Relaxed surfaces of ThPd2 (Cmcm)

Miller indices refer to the conventional cell with roughly a = 4.2 Å, b = 10.3 Å, c = 5.8 Å. A slab's termination, or an adsorbate's site, needn't be the most stable one. Unless it was free, the lattice is the bulk crystal's, which may come from another functional.

A (130) slab with H added as an adsorbate (1 H, 12 Pd and 6 Th atoms), relaxed in RPBE with the first 11 atoms held:
19
Lattice="5.8552 0 0 0 8.2238 0 0 0 21.6126" pbc="T T F"
Pd 1.464 4.041 6.61
Th 1.464 1.056 6.995
Th 4.391 3.864 7.001
Pd 2.963 6.485 7.001
Pd 5.82 6.485 7.001
Pd 4.391 0.84 7.131
Pd 1.464 7.424 9.243
Pd 0 1.687 9.556
Pd 2.928 1.687 9.556
Th 1.464 4.431 9.553
Th 4.391 7.167 9.559
Pd 4.397 4.144 9.804
Pd 1.545 2.509 12.035
Th 4.437 2.305 12.136
Pd 0.023 5.098 12.08
Pd 2.923 5.067 12.084
Th 1.435 7.693 12.131
Pd 4.35 7.502 12.484
H 0.744 1.565 13.316

A (130) slab with H added as an adsorbate (1 H, 12 Pd and 6 Th atoms), relaxed in RPBE with the first 11 atoms held:
19
Lattice="5.8552 0 0 0 8.2238 0 0 0 21.6126" pbc="T T F"
Pd 1.464 4.041 6.61
Th 1.464 1.056 6.995
Th 4.391 3.864 7.001
Pd 2.963 6.485 7.001
Pd 5.82 6.485 7.001
Pd 4.391 0.84 7.131
Pd 1.464 7.424 9.243
Pd 0 1.687 9.556
Pd 2.928 1.687 9.556
Th 1.464 4.431 9.553
Th 4.391 7.167 9.559
Pd 4.391 4.139 9.843
Pd 1.464 2.517 11.995
Th 4.391 2.238 12.102
Th 1.464 7.704 12.104
Pd 0.007 5.058 12.152
Pd 2.921 5.058 12.152
Pd 4.391 7.504 12.491
H 1.464 4.187 12.927

A (130) slab with H added as an adsorbate (1 H, 12 Pd and 6 Th atoms), relaxed in RPBE with the first 11 atoms held:
19
Lattice="5.8552 0 0 0 8.2238 0 0 0 21.6126" pbc="T T F"
Pd 1.464 4.041 6.61
Th 1.464 1.056 6.995
Th 4.391 3.864 7.001
Pd 2.963 6.485 7.001
Pd 5.82 6.485 7.001
Pd 4.391 0.84 7.131
Pd 1.464 7.424 9.243
Pd 0 1.687 9.556
Pd 2.928 1.687 9.556
Th 1.464 4.431 9.553
Th 4.391 7.167 9.559
Pd 4.391 4.14 9.81
Pd 1.464 2.437 12.049
Th 4.391 2.262 12.128
Pd 0.015 5.027 12.093
Pd 2.912 5.027 12.093
Th 1.464 7.632 12.143
Pd 4.391 7.458 12.484
H 1.464 1.524 13.501

A (130) slab with CO added as an adsorbate (1 C, 1 O, 12 Pd and 6 Th atoms), relaxed in RPBE with the first 11 atoms held:
20
Lattice="5.8552 0 0 0 8.2238 0 0 0 21.6126" pbc="T T F"
Pd 1.464 4.041 6.61
Th 1.464 1.056 6.995
Th 4.391 3.864 7.001
Pd 2.963 6.485 7.001
Pd 5.82 6.485 7.001
Pd 4.391 0.84 7.131
Pd 1.464 7.424 9.243
Pd 0 1.687 9.556
Pd 2.928 1.687 9.556
Th 1.464 4.431 9.553
Th 4.391 7.167 9.559
Pd 4.39 4.121 9.772
Pd 1.484 2.736 11.976
Pd 0.01 5.234 12.018
Pd 2.903 5.268 12.028
Th 1.451 7.934 12.188
Th 4.386 2.634 12.417
Pd 4.377 7.618 12.463
C 5.726 0.812 13.651
O 5.043 1.569 14.426

A (130) slab with CO added as an adsorbate (1 C, 1 O, 12 Pd and 6 Th atoms), relaxed in RPBE with the first 11 atoms held:
20
Lattice="5.8552 0 0 0 8.2238 0 0 0 21.6126" pbc="T T F"
Pd 1.464 4.041 6.61
Th 1.464 1.056 6.995
Th 4.391 3.864 7.001
Pd 2.963 6.485 7.001
Pd 5.82 6.485 7.001
Pd 4.391 0.84 7.131
Pd 1.464 7.424 9.243
Pd 0 1.687 9.556
Pd 2.928 1.687 9.556
Th 1.464 4.431 9.553
Th 4.391 7.167 9.559
Pd 4.391 4.135 9.873
Pd 1.464 2.475 12.019
Th 4.392 2.148 12.108
Th 1.464 7.703 12.108
Pd 0.011 4.969 12.224
Pd 2.917 4.968 12.224
Pd 4.391 7.405 12.467
C 1.464 4.021 13.5
O 1.464 4.03 14.698

A (130) slab (12 Pd and 6 Th atoms), relaxed in RPBE with the first 11 atoms held:
18
Lattice="5.8552 0 0 0 8.2238 0 0 0 21.6126" pbc="T T F"
Pd 1.464 4.041 6.61
Th 1.464 1.056 6.995
Th 4.391 3.864 7.001
Pd 2.963 6.485 7.001
Pd 5.82 6.485 7.001
Pd 4.391 0.84 7.131
Pd 1.464 7.424 9.243
Pd 0 1.687 9.556
Pd 2.928 1.687 9.556
Th 1.464 4.431 9.553
Th 4.391 7.167 9.559
Pd 4.391 4.149 9.814
Pd 1.464 2.547 11.983
Th 4.391 2.335 12.112
Pd 0.026 5.131 12.078
Pd 2.901 5.132 12.078
Th 1.464 7.758 12.106
Pd 4.392 7.575 12.511
